Relaxed point defects in TaIr3 (Pm-3m)

Each is one defect in a periodic cell, named by the atoms that it adds and removes. Nearby atoms may have rearranged, and its site needn't be the most stable one. Unless it was free, the lattice is the bulk crystal's, which may come from another functional.

Cu in place of one Ta atom (CuIr36Ta11), relaxed in r2SCAN:
48
Lattice="3.8981 7.7962 3.8981 3.8981 3.8981 -7.7962 -7.7962 3.8981 3.8981" pbc="T T T"
Ir 1.946 3.898 -5.845
Ir 3.901 5.851 -5.845
Ir 1.949 1.949 -3.898
Ta 0.002 3.898 -3.9
Ir -1.945 5.845 -3.897
Ir 1.949 5.848 -3.897
Ta -0.012 7.797 -3.898
Ta 3.917 7.796 -3.917
Ir 5.845 9.741 -3.901
Ir 1.954 7.796 -1.954
Ir -1.949 3.898 -1.949
Ir 1.95 3.902 -1.948
Ir -3.897 5.845 -1.945
Ir 0.004 5.848 -1.946
Ir 3.898 5.847 -1.949
Ir -1.947 7.797 -1.947
Ir 0.002 9.745 -1.945
Ir 3.897 9.745 -1.949
Ir 1.948 11.69 -1.95
Cu 0 0 0
Ta -3.9 3.898 0.002
Ta -0.003 3.882 -0.003
Ir -1.946 5.848 0.004
Ir 1.945 5.848 -0.002
Ta -3.898 7.797 -0.012
Ta 0 7.796 0
Ta 3.898 7.796 0.012
Ir -1.945 9.745 0.002
Ir 1.946 9.744 -0.004
Ta 0.003 11.71 0.003
Ir -3.898 1.949 1.949
Ir -5.845 3.898 1.946
Ir -1.948 3.902 1.95
Ir 1.949 3.898 1.949
Ir -3.897 5.848 1.949
Ir -0.002 5.848 1.945
Ir 1.947 7.796 1.947
Ir -0.004 9.744 1.946
Ir 3.897 9.748 1.945
Ir -1.95 11.69 1.948
Ir -1.954 7.796 1.954
Ir -1.949 5.847 3.898
Ir -5.845 5.851 3.901
Ta -3.917 7.796 3.917
Ta 0.012 7.796 3.898
Ir -1.949 9.745 3.897
Ir 1.945 9.748 3.897
Ir -3.901 9.741 5.845

Cu in place of one Ir atom (CuIr35Ta12), relaxed in r2SCAN:
48
Lattice="3.8981 7.7962 3.8981 3.8981 3.8981 -7.7962 -7.7962 3.8981 3.8981" pbc="T T T"
Ir 0.019 5.845 -5.85
Ir 1.959 3.905 -5.847
Cu 3.898 5.847 -5.847
Ir 5.837 7.79 -5.848
Ta 0.003 3.897 -3.895
Ir 1.955 5.849 -3.901
Ta 0 7.796 -3.898
Ta 3.899 7.806 -3.888
Ir 1.95 9.747 -3.894
Ir 5.847 9.745 -3.898
Ir 3.899 5.85 -1.956
Ir 3.903 9.747 -1.952
Ir -0.001 1.946 -1.942
Ir 1.949 3.898 -1.949
Ir 0.001 5.848 -1.95
Ir -3.897 5.857 -1.949
Ir -1.955 7.802 -1.95
Ir 1.953 7.803 -1.948
Ir -0.019 9.748 -1.946
Ir 1.949 11.694 -1.949
Ir -1.947 1.949 0.001
Ta -3.896 3.899 -0.003
Ta 0 3.907 -0.01
Ir -5.847 5.846 0
Ir -1.949 5.847 0
Ir 1.948 5.849 0
Ta -3.898 7.787 0.01
Ta -0.002 7.795 0.003
Ta 3.898 7.796 0
Ir -1.951 9.745 -0.001
Ir 1.951 9.747 -0.004
Ta -0.003 11.696 0.002
Ir 1.948 13.642 -0.004
Ir -1.943 3.892 1.95
Ir -3.899 5.846 1.95
Ir -0.001 5.837 1.949
Ir 1.947 7.796 1.947
Ir 0 9.745 1.949
Ir 1.948 11.694 1.945
Ir -1.948 7.797 1.953
Ir -1.947 11.694 1.951
Ir -5.853 5.846 3.901
Ta -3.901 7.797 3.895
Ta 0.003 7.794 3.896
Ir -1.951 9.743 3.902
Ir -3.903 9.744 5.85
Ir -1.953 11.688 5.846
Ta -3.899 11.684 7.786
